Relaxed structures from a DFT study of BuPO3H2 adsorbed on TiN(111), with a full layer of NH in the places of the next N

They can include metastable forms and reference structures, such as a clean host or a free molecule. Learned potentials proposed many of the starting structures, and made any amorphous part.

A slab (C4H30N76O22PTi76), relaxed in rev-vdW-DF2 with the first 76 atoms held:
209
Lattice="13.0385 0 0 -6.5193 11.2917 0 0 0 34.0476" pbc="T T F"
O 1.715 0.198 5.007
O 6.863 0.792 5.007
O 12.009 1.387 5.007
O 4.118 1.981 5.007
O 9.264 2.576 5.007
O 1.373 3.169 5.007
O 6.519 3.764 5.007
O -1.373 4.358 5.007
O 3.774 4.953 5.007
O 8.921 5.547 5.007
O 1.029 6.142 5.007
O 6.177 6.735 5.007
O -1.715 7.329 5.007
O 3.431 7.924 5.007
O -4.46 8.518 5.007
O 0.686 9.113 5.007
O 5.833 9.707 5.007
O -2.059 10.301 5.007
O 3.088 10.895 5.007
Ti 3.431 0.397 5.958
Ti 8.578 0.99 5.958
Ti 0.686 1.585 5.958
Ti 5.833 2.179 5.958
Ti 10.979 2.773 5.958
Ti 3.088 3.368 5.958
Ti 8.234 3.962 5.958
Ti 0.344 4.556 5.958
Ti 5.49 5.15 5.958
Ti -2.401 5.745 5.958
Ti 2.745 6.339 5.958
Ti 7.892 6.934 5.958
Ti 0 7.527 5.958
Ti 5.147 8.122 5.958
Ti -2.745 8.716 5.958
Ti 2.401 9.311 5.958
Ti -5.49 9.905 5.958
Ti -0.344 10.5 5.958
Ti 4.804 11.094 5.958
N 0 0 7.18
N 5.147 0.595 7.18
N 10.293 1.189 7.18
N 2.401 1.782 7.18
N 7.549 2.377 7.18
N -0.344 2.971 7.18
N 4.804 3.566 7.18
N 9.951 4.16 7.18
N 2.059 4.755 7.18
N 7.205 5.348 7.18
N -0.686 5.943 7.18
N 4.46 6.537 7.18
N -3.431 7.132 7.18
N 1.715 7.726 7.18
N 6.863 8.321 7.18
N -1.029 8.915 7.18
N 4.118 9.508 7.18
N -3.774 10.103 7.18
N 1.373 10.697 7.18
Ti 1.715 0.198 8.401
Ti 6.863 0.792 8.401
Ti 12.009 1.387 8.401
Ti 4.118 1.981 8.401
Ti 9.264 2.576 8.401
Ti 1.373 3.169 8.401
Ti 6.519 3.764 8.401
Ti -1.373 4.358 8.401
Ti 3.774 4.953 8.401
Ti 8.921 5.547 8.401
Ti 1.029 6.142 8.401
Ti 6.177 6.735 8.401
Ti -1.715 7.329 8.401
Ti 3.431 7.924 8.401
Ti -4.46 8.518 8.401
Ti 0.686 9.113 8.401
Ti 5.833 9.707 8.401
Ti -2.059 10.301 8.401
Ti 3.088 10.895 8.401
N 3.433 0.395 9.62
N 8.579 0.992 9.624
N 0.685 1.585 9.621
N 5.835 2.179 9.621
N 10.98 2.774 9.624
N 3.089 3.37 9.621
N 8.237 3.962 9.624
N 0.343 4.557 9.623
N 5.49 5.152 9.622
N -2.4 5.744 9.624
N 2.746 6.34 9.625
N 7.891 6.934 9.622
N 0.001 7.527 9.624
N 5.146 8.122 9.624
N -2.745 8.718 9.623
N 2.402 9.309 9.624
N -5.49 9.904 9.621
N -0.343 10.501 9.623
N 4.803 11.094 9.623
Ti 5.146 0.599 10.849
Ti 2.405 1.78 10.832
Ti 7.548 2.377 10.846
Ti -0.345 2.972 10.847
Ti 4.811 3.567 10.843
Ti 2.061 4.758 10.847
Ti 7.208 5.35 10.846
Ti 4.462 6.538 10.85
Ti -3.432 7.134 10.841
Ti 6.862 8.321 10.849
Ti -1.028 8.917 10.84
Ti 4.121 9.512 10.847
Ti -3.776 10.107 10.85
Ti 1.373 10.697 10.846
Ti 6.519 11.289 10.842
Ti 10.293 1.186 10.851
Ti 9.955 4.157 10.855
Ti -0.682 5.939 10.859
Ti 1.72 7.723 10.855
N 1.37 3.174 12.05
N 1.717 0.199 12.061
N 6.865 0.794 12.067
N 12.005 1.389 12.065
N 4.116 1.98 12.06
N 9.272 2.574 12.072
N 6.519 3.763 12.065
N -1.368 4.351 12.08
N 3.774 4.958 12.065
N 8.919 5.549 12.062
N 1.036 6.136 12.08
N 6.174 6.734 12.068
N -1.719 7.336 12.059
N 3.431 7.917 12.073
N -4.461 8.518 12.066
N 0.685 9.117 12.063
N 5.833 9.706 12.068
N -2.058 10.302 12.066
N 3.09 10.896 12.068
Ti 3.429 0.401 13.306
Ti 8.586 0.995 13.301
Ti 0.699 1.575 13.256
Ti 5.837 2.179 13.299
Ti 10.996 2.781 13.338
Ti 3.095 3.354 13.256
Ti 8.23 3.961 13.288
Ti 0.338 4.565 13.315
Ti 5.487 5.145 13.3
Ti -2.411 5.749 13.285
Ti 2.734 6.327 13.338
Ti 7.89 6.932 13.299
Ti 0 7.539 13.284
Ti 5.142 8.117 13.302
Ti -2.744 8.717 13.3
Ti 2.407 9.319 13.291
Ti -5.492 9.902 13.3
Ti -0.342 10.503 13.299
Ti 4.812 11.095 13.302
N 0.006 0.004 14.373
N 5.147 0.596 14.38
N 10.298 1.187 14.39
N 2.397 1.791 14.369
N 7.55 2.378 14.38
N -0.337 2.978 14.413
N 4.798 3.562 14.372
N 9.944 4.166 14.384
N 2.052 4.752 14.413
N 7.206 5.346 14.378
N -0.7 5.962 14.357
N 4.462 6.532 14.39
N -3.43 7.13 14.38
N 1.712 7.735 14.383
N 6.863 8.319 14.38
N -1.028 8.914 14.38
N 4.117 9.509 14.379
N -3.775 10.104 14.379
N 1.375 10.697 14.378
H 0.035 2.678 15.324
H 2.233 4.306 15.323
H 0.035 0.028 15.397
H 5.135 0.604 15.404
H 10.311 1.179 15.414
H 2.355 1.85 15.393
H 7.548 2.381 15.403
H 4.768 3.543 15.396
H 9.842 4.206 15.402
H 7.201 5.342 15.402
H -0.785 6.083 15.369
H 4.468 6.519 15.414
H -3.426 7.123 15.404
H 1.704 7.844 15.402
H 6.864 8.324 15.404
H -1.02 8.91 15.404
H 4.12 9.511 15.403
H -3.778 10.117 15.403
H 1.375 10.702 15.402
H -1.101 3.977 15.98
H 1.319 5.771 15.961
O -1.078 4.303 16.924
O 0.99 5.856 16.901
O 1.306 3.289 17.112
P 0.433 4.45 17.45
C 0.196 4.795 19.199
H -0.492 5.652 19.284
H 2.015 5.931 19.478
H -0.321 3.918 19.622
H 2.188 4.203 19.799
C 1.511 5.063 19.935
C 1.303 5.323 21.427
H 0.614 6.176 21.554
H 3.117 6.487 21.745
H 0.799 4.452 21.881
H 3.304 4.752 22.074
C 2.611 5.603 22.163
H 2.442 5.788 23.233

A slab (C4H30N76O22PTi76), relaxed in vdW-DF2 with the first 76 atoms held:
209
Lattice="13.3432 0 0 -6.6716 11.5556 0 0 0 34.8432" pbc="T T F"
O 1.756 0.203 5.124
O 7.023 0.811 5.124
O 12.289 1.419 5.124
O 4.214 2.027 5.124
O 9.48 2.636 5.124
O 1.405 3.243 5.124
O 6.671 3.852 5.124
O -1.405 4.46 5.124
O 3.862 5.069 5.124
O 9.13 5.676 5.124
O 1.054 6.285 5.124
O 6.321 6.893 5.124
O -1.756 7.5 5.124
O 3.511 8.109 5.124
O -4.564 8.717 5.124
O 0.702 9.326 5.124
O 5.97 9.933 5.124
O -2.107 10.542 5.124
O 3.16 11.15 5.124
Ti 3.511 0.406 6.098
Ti 8.778 1.014 6.098
Ti 0.702 1.622 6.098
Ti 5.97 2.23 6.098
Ti 11.236 2.838 6.098
Ti 3.16 3.446 6.098
Ti 8.427 4.055 6.098
Ti 0.351 4.663 6.098
Ti 5.618 5.271 6.098
Ti -2.457 5.879 6.098
Ti 2.809 6.487 6.098
Ti 8.076 7.096 6.098
Ti 0 7.703 6.098
Ti 5.267 8.312 6.098
Ti -2.809 8.92 6.098
Ti 2.458 9.529 6.098
Ti -5.618 10.136 6.098
Ti -0.352 10.745 6.098
Ti 4.916 11.353 6.098
N 0 0 7.348
N 5.268 0.609 7.348
N 10.534 1.216 7.348
N 2.458 1.824 7.348
N 7.725 2.433 7.348
N -0.352 3.041 7.348
N 4.916 3.649 7.348
N 10.183 4.257 7.348
N 2.107 4.866 7.348
N 7.373 5.473 7.348
N -0.702 6.082 7.348
N 4.564 6.69 7.348
N -3.511 7.299 7.348
N 1.756 7.906 7.348
N 7.023 8.515 7.348
N -1.054 9.123 7.348
N 4.214 9.73 7.348
N -3.862 10.339 7.348
N 1.405 10.947 7.348
Ti 1.756 0.203 8.597
Ti 7.023 0.811 8.597
Ti 12.289 1.419 8.597
Ti 4.214 2.027 8.597
Ti 9.48 2.636 8.597
Ti 1.405 3.243 8.597
Ti 6.671 3.852 8.597
Ti -1.405 4.46 8.597
Ti 3.862 5.069 8.597
Ti 9.13 5.676 8.597
Ti 1.054 6.285 8.597
Ti 6.321 6.893 8.597
Ti -1.756 7.5 8.597
Ti 3.511 8.109 8.597
Ti -4.564 8.717 8.597
Ti 0.702 9.326 8.597
Ti 5.97 9.933 8.597
Ti -2.107 10.542 8.597
Ti 3.16 11.15 8.597
N 3.513 0.404 9.844
N 8.78 1.014 9.848
N 0.701 1.622 9.845
N 5.971 2.229 9.845
N 11.236 2.839 9.849
N 3.161 3.449 9.845
N 8.429 4.054 9.848
N 0.351 4.663 9.848
N 5.619 5.273 9.846
N -2.457 5.878 9.848
N 2.809 6.487 9.849
N 8.076 7.096 9.846
N 0.001 7.703 9.848
N 5.266 8.312 9.848
N -2.809 8.921 9.847
N 2.458 9.527 9.848
N -5.618 10.136 9.845
N -0.352 10.746 9.847
N 4.915 11.353 9.847
Ti 5.264 0.612 11.104
Ti 10.533 1.215 11.106
Ti 2.461 1.821 11.084
Ti 7.722 2.431 11.097
Ti -0.353 3.042 11.102
Ti 4.925 3.65 11.095
Ti 10.187 4.253 11.108
Ti 2.108 4.869 11.102
Ti 7.377 5.476 11.1
Ti -0.699 6.078 11.114
Ti 4.565 6.69 11.103
Ti -3.512 7.3 11.095
Ti 1.761 7.904 11.109
Ti 7.022 8.515 11.101
Ti -1.053 9.123 11.093
Ti 4.218 9.736 11.098
Ti -3.865 10.344 11.104
Ti 1.403 10.945 11.099
Ti 6.671 11.552 11.094
N 1.758 0.203 12.341
N 7.024 0.812 12.345
N 12.286 1.42 12.344
N 4.212 2.025 12.34
N 9.485 2.634 12.35
N 1.403 3.246 12.33
N 6.671 3.851 12.344
N 3.863 5.073 12.343
N 9.129 5.679 12.342
N 6.319 6.892 12.347
N -1.759 7.507 12.339
N -4.566 8.716 12.345
N 0.701 9.329 12.342
N 5.97 9.933 12.346
N -2.106 10.542 12.345
N 3.162 11.15 12.346
N -1.402 4.453 12.361
N 1.06 6.28 12.361
N 3.512 8.104 12.35
Ti 3.508 0.41 13.627
Ti 8.785 1.018 13.615
Ti 0.715 1.613 13.574
Ti 5.973 2.231 13.616
Ti 3.167 3.433 13.57
Ti 8.421 4.051 13.6
Ti 0.346 4.671 13.635
Ti 5.615 5.267 13.617
Ti -2.468 5.881 13.602
Ti 8.075 7.094 13.617
Ti 0.002 7.715 13.599
Ti 5.261 8.307 13.614
Ti -2.807 8.919 13.615
Ti 2.465 9.538 13.603
Ti -5.62 10.132 13.616
Ti -0.35 10.746 13.615
Ti 4.924 11.355 13.618
Ti 11.252 2.847 13.653
Ti 2.797 6.476 13.654
N 0.005 0.003 14.687
N 5.267 0.609 14.694
N 10.538 1.215 14.703
N 2.455 1.831 14.682
N 7.726 2.433 14.693
N -0.342 3.04 14.713
N 4.912 3.646 14.685
N 10.177 4.261 14.701
N 2.106 4.859 14.714
N 7.374 5.471 14.691
N -0.714 6.098 14.68
N 4.566 6.686 14.704
N -3.511 7.297 14.695
N 1.754 7.915 14.7
N 7.022 8.513 14.693
N -1.052 9.122 14.695
N 4.214 9.732 14.692
N -3.863 10.339 14.693
N 1.407 10.947 14.691
H 0.029 0.029 15.706
H 5.262 0.615 15.713
H 10.539 1.199 15.723
H 2.414 1.89 15.7
H 7.725 2.436 15.713
H -0.086 2.828 15.678
H 4.88 3.631 15.704
H 10.063 4.292 15.714
H 2.245 4.528 15.669
H 7.372 5.465 15.711
H -0.801 6.23 15.684
H 4.582 6.681 15.723
H -3.509 7.293 15.715
H 1.754 8.037 15.712
H 7.022 8.518 15.713
H -1.047 9.121 15.714
H 4.216 9.732 15.712
H -3.867 10.346 15.712
H 1.408 10.95 15.711
H 1.305 6.03 16.514
H -1.218 4.202 16.586
O 0.975 6.073 17.438
O -1.125 4.524 17.508
O 1.279 3.471 17.567
P 0.434 4.632 17.978
C 0.262 4.947 19.758
H -0.374 5.827 19.886
H 2.145 5.993 20.029
H -0.274 4.09 20.174
H 2.25 4.258 20.287
C 1.623 5.137 20.468
C 1.468 5.355 21.987
H 0.836 6.233 22.163
H 3.356 6.407 22.3
H 0.939 4.499 22.422
H 3.459 4.664 22.561
C 2.821 5.541 22.698
H 2.687 5.694 23.771
